Relaxed crystal structures

SrAuAl2Ge (I4mm), relaxed in r2SCAN:
{"group": "I4mm", "cell": {"a": 4.302, "c": 11.3}, "sites": [["Sr", "2a", 0, 0, 0], ["Au", "2a", 0, 0, 0.3679], ["Ge", "2a", 0, 0, 0.6034], ["Al", "4b", 0, 0.5, 0.2475]]}

SrPtAl2As (I4mm), relaxed in r2SCAN:
{"group": "I4mm", "cell": {"a": 4.316, "c": 11.013}, "sites": [["Sr", "2a", 0, 0, 0], ["Pt", "2a", 0, 0, 0.3508], ["As", "2a", 0, 0, 0.5857], ["Al", "4b", 0, 0.5, 0.2492]]}

SrAuGa2Si (I4mm), relaxed in r2SCAN:
{"group": "I4mm", "cell": {"a": 4.338, "c": 10.9}, "sites": [["Sr", "2a", 0, 0, 0], ["Au", "2a", 0, 0, 0.3818], ["Si", "2a", 0, 0, 0.6086], ["Ga", "4b", 0, 0.5, 0.2458]]}

SrPdSn2Bi (I4mm), relaxed in r2SCAN:
{"group": "I4mm", "cell": {"a": 5.016, "c": 11.085}, "sites": [["Sr", "2a", 0, 0, 0], ["Pd", "2a", 0, 0, 0.3233], ["Bi", "2a", 0, 0, 0.5707], ["Sn", "4b", 0, 0.5, 0.2414]]}
